Relaxed structures: Zn0.375Cd0.625Se/Hg0.125Zn0.5625Cd0.1875Mg0.125Se0.6875Te0.3125 on InP(001)

Each layer is strained to the substrate's lattice, and an alloy is one quasirandom cell.

Bulk Hg0.125Zn0.5625Cd0.1875Mg0.125Se0.6875Te0.3125, strained in its (001) plane (3 Cd, 2 Hg, 2 Mg, 11 Se, 5 Te and 9 Zn atoms), relaxed in r2SCAN+rVV10:
32
Lattice="8.3226 0 0 0 8.3226 0 0 0 12.149" pbc="T T T"
Zn 4.034 4.089 0.829
Zn 4.131 0.045 0.948
Zn 0.143 4.194 0.9
Hg 0.019 8.283 0.99
Te 6.225 4.254 2.262
Se 2.116 4.156 2.382
Se 6.094 8.24 2.396
Se 2.219 0.013 2.497
Zn 2.144 2.105 3.807
Zn 2.144 6.226 3.797
Cd 6.195 2.035 3.917
Zn 6.163 6.311 3.864
Se 0.005 6.24 5.079
Se 0.147 2.126 5.214
Se 4.141 6.252 5.291
Se 4.024 2.069 5.4
Mg 8.264 4.216 6.645
Zn 4.173 4.19 6.671
Zn 4.114 8.29 6.725
Hg 0.071 8.3 6.778
Se 6.16 4.118 8.081
Se 6.106 0.032 8.156
Te 2.142 4.204 8.294
Se 2.242 8.267 8.326
Cd 6.172 6.209 9.686
Cd 6.084 2.104 9.824
Zn 2.161 6.325 9.793
Mg 2.255 1.962 9.892
Te 0.086 6.173 11.343
Te 0.02 2.155 11.444
Te 4.084 6.269 11.523
Se 4.117 2.035 11.631

A superlattice of the two layers (19 Cd, 3 Hg, 2 Mg, 42 Se, 6 Te and 24 Zn atoms), relaxed in r2SCAN:
96
Lattice="8.3226 0 0 0 8.3226 0 0 0 36.2469" pbc="T T T"
Zn 0.028 0.028 0.705
Cd 0.013 4.181 0.701
Cd 4.109 0.031 0.77
Cd 4.125 4.162 0.801
Se 6.36 0.125 2.181
Se 1.933 0.096 2.264
Se 6.257 4.058 2.338
Se 2.04 4.072 2.395
Cd 6.287 6.303 3.724
Zn 2.016 2.047 3.778
Zn 6.275 2.043 3.756
Cd 2.019 6.287 3.808
Se 4.152 1.952 5.082
Se 8.301 2.076 5.225
Se 4.175 6.341 5.29
Se 8.288 6.231 5.427
Zn 4.152 0.035 6.648
Zn 8.304 0.036 6.66
Cd 4.15 4.089 6.671
Zn 8.297 4.108 6.691
Se 2.067 0.015 8.001
Se 6.231 0.017 8.008
Se 1.948 4.155 8.149
Se 6.343 4.155 8.157
Cd 2.011 2.029 9.702
Cd 6.296 2.03 9.7
Cd 2.019 6.302 9.711
Cd 6.29 6.304 9.71
Se 4.159 2.061 11.213
Se 4.158 6.26 11.275
Se 8.31 1.954 11.393
Se 8.313 6.372 11.445
Cd 4.177 4.127 12.824
Cd 4.189 0.036 12.891
Zn 8.301 0.036 12.922
Cd 8.313 4.136 12.885
Se 1.985 0.129 14.363
Se 6.345 0.105 14.441
Se 2.112 4.035 14.449
Se 6.218 4.05 14.491
Cd 2.095 6.273 15.824
Zn 2.088 2.055 15.905
Zn 6.246 2.075 15.953
Cd 6.242 6.247 15.954
Se 4.143 2.035 17.342
Se 0.036 2.173 17.293
Se 0.062 6.136 17.461
Se 4.115 6.275 17.504
Zn 4.075 4.126 18.735
Zn 4.136 0.027 18.841
Zn 0.148 4.117 18.825
Hg 0.061 0.044 18.909
Te 6.243 4.204 20.206
Se 2.143 4.131 20.298
Se 6.115 8.237 20.293
Se 2.246 0.018 20.421
Zn 2.153 6.215 21.716
Zn 2.166 2.101 21.755
Zn 6.198 6.299 21.769
Cd 6.204 1.995 21.872
Se 0.024 6.229 23.027
Se 0.164 2.104 23.166
Se 4.165 6.249 23.21
Se 4.037 2.056 23.355
Zn 4.184 4.192 24.608
Mg 8.277 4.197 24.587
Zn 4.13 8.275 24.672
Hg 0.087 8.282 24.752
Se 6.171 4.114 26.032
Se 6.111 0.029 26.129
Te 2.157 4.195 26.248
Se 2.265 8.269 26.3
Cd 6.157 6.196 27.655
Cd 6.089 2.111 27.803
Zn 2.17 6.317 27.757
Mg 2.281 1.964 27.879
Te 0.083 6.167 29.298
Te 0.033 2.163 29.42
Te 4.08 6.256 29.52
Se 4.128 2.053 29.648
Zn 4.022 4.101 31.036
Zn 0.142 4.206 31.03
Zn 4.125 0.038 31.098
Hg 8.311 8.273 31.093
Te 6.256 4.29 32.437
Se 2.179 0.015 32.628
Se 2.066 4.181 32.573
Se 6.097 8.225 32.555
Cd 6.25 2.045 34.045
Zn 2.061 2.095 33.961
Zn 2.079 6.274 34.001
Zn 6.211 6.326 34.087
Se 4.018 2.113 35.421
Se 4.125 6.245 35.414
Se 0.004 6.376 35.428
Se 0.127 1.99 35.474
